Relaxed structures from a DFT study of the gas-phase insertion SnCl4 + SiF2 → Sn(SiClF2)Cl3

They can include metastable forms and fragments. Learned potentials proposed many of the starting structures.

A free molecule (4 Cl, 2 F, 1 Si and 1 Sn atoms, singlet), relaxed in ωB97X-D3(BJ):
8
pbc="F F F"
Sn -0.464 -1.03 -0.286
Cl -1.505 -1.93 1.549
Cl -1.992 -1.014 -1.994
Cl 1.211 -2.478 -0.886
F 1.132 1.875 -1.049
Si 0.473 1.26 0.248
F -0.701 2.213 0.708
Cl 1.845 1.103 1.709
